Relaxed structures: Hg0.5625Cd0.4375S0.75Se0.25/Hg0.0625Cd0.8125Mg0.125S0.8125Se0.1875 on InP(001)

Each layer is strained to the substrate's lattice, and an alloy is one quasirandom cell.

Bulk Hg0.0625Cd0.8125Mg0.125S0.8125Se0.1875, strained in its (001) plane (13 Cd, 1 Hg, 2 Mg, 13 S and 3 Se atoms), relaxed in r2SCAN+rVV10:
32
Lattice="8.3226 0 0 0 8.3226 0 0 0 11.7644" pbc="T T T"
Hg 0.032 0.009 0.681
Cd 4.112 0.06 0.738
Cd 8.314 4.151 0.742
Cd 4.175 4.098 0.806
S 2.071 0.024 2.231
S 2.059 4.137 2.223
Se 6.241 0.073 2.277
S 6.27 4.075 2.268
Cd 2.01 6.242 3.642
Cd 2.053 2.082 3.728
Cd 6.316 6.18 3.687
Mg 6.252 2.144 3.779
S 4.198 2.091 5.116
S 8.27 2.024 5.167
Se 4.149 6.238 5.169
S 0.015 6.287 5.221
Mg 8.322 0.014 6.585
Cd 0.001 4.135 6.587
Cd 4.172 0.075 6.669
Cd 4.163 4.093 6.675
S 2.006 0.031 8.014
S 6.327 0.027 8.028
S 2.057 4.137 8.07
S 6.267 4.142 8.084
Cd 2.074 2.07 9.539
Cd 2.024 6.258 9.464
Cd 6.304 6.263 9.481
Cd 6.254 2.066 9.552
S 0.008 2.112 10.999
S 4.157 2.094 10.993
S 0.008 6.214 11.011
Se 4.159 6.227 11.006

A superlattice of the two layers (30 Cd, 15 Hg, 3 Mg, 36 S and 12 Se atoms), relaxed in r2SCAN:
96
Lattice="8.3226 0 0 0 8.3226 0 0 0 35.7913" pbc="T T T"
Hg 0.029 0.017 0.632
Cd 4.109 0.077 0.754
Cd 4.163 4.091 0.849
Cd 0.006 4.161 0.763
S 2.046 0.018 2.225
Se 6.26 0.02 2.262
S 2.053 4.147 2.252
S 6.276 4.135 2.256
Hg 2.029 2.071 3.75
Hg 2.031 6.254 3.711
Cd 6.314 2.139 3.809
Hg 6.286 6.182 3.79
S 0.012 2.083 5.313
Se 4.164 2.108 5.314
S 0.02 6.232 5.313
Se 4.136 6.23 5.33
Hg 0.005 4.156 6.807
Hg 8.322 8.318 6.787
Hg 4.165 0.013 6.932
Cd 4.155 4.164 6.948
S 2.054 4.125 8.343
S 6.266 4.128 8.341
S 2.04 0.026 8.351
S 6.285 0.026 8.354
Cd 2.077 2.081 9.846
Hg 2.032 6.233 9.771
Hg 6.294 6.238 9.786
Cd 6.247 2.079 9.855
S 0.005 2.112 11.305
S 4.156 2.09 11.31
S 0.007 6.215 11.328
Se 4.157 6.229 11.349
Hg 0.037 0.004 12.745
Cd 4.098 0.069 12.836
Cd 8.315 4.158 12.808
Cd 4.171 4.09 12.883
S 2.055 0.003 14.33
Se 6.249 0.012 14.347
S 6.269 4.133 14.308
S 2.056 4.157 14.28
Hg 2.019 2.098 15.795
Hg 2.035 6.223 15.793
Cd 6.315 2.144 15.873
Hg 6.285 6.167 15.867
S 0.016 2.126 17.372
Se 4.155 2.117 17.372
S 0.021 6.196 17.387
Se 4.138 6.199 17.415
Hg 0.024 0.005 18.8
Cd 4.108 0.013 18.931
Cd 0.004 4.15 18.901
Cd 4.165 4.138 19.055
S 2.045 0.016 20.388
Se 6.259 0.072 20.433
S 2.033 4.145 20.427
S 6.296 4.087 20.45
Cd 1.991 6.256 21.826
Cd 2.053 2.067 21.89
Mg 6.267 2.143 21.928
Cd 6.33 6.193 21.86
S 8.269 2.022 23.327
S 4.211 2.088 23.258
Se 4.15 6.239 23.321
S 0.01 6.298 23.409
Mg 8.319 0.027 24.75
Cd 8.322 4.133 24.744
Cd 4.173 0.075 24.814
Cd 4.162 4.09 24.819
S 2.005 0.033 26.158
S 6.326 0.028 26.172
S 2.059 4.133 26.219
S 6.263 4.138 26.232
Cd 2.02 6.26 27.603
Cd 6.304 6.265 27.618
Cd 2.069 2.066 27.685
Cd 6.255 2.062 27.694
S 0.005 2.102 29.143
S 4.158 2.078 29.123
Se 4.159 6.239 29.136
S 0.004 6.219 29.151
Hg 0.026 0.004 30.598
Cd 4.118 0.058 30.648
Cd 8.307 4.15 30.634
Cd 4.183 4.096 30.669
S 2.075 0.027 32.138
S 2.074 4.137 32.076
S 6.256 4.071 32.146
Se 6.238 0.079 32.199
Cd 2.047 6.222 33.509
Cd 2.083 2.106 33.601
Cd 6.281 6.168 33.573
Mg 6.239 2.163 33.671
S 4.199 2.116 35.032
S 8.286 2.147 35.003
S 0.025 6.194 35.037
Se 4.141 6.214 35.093
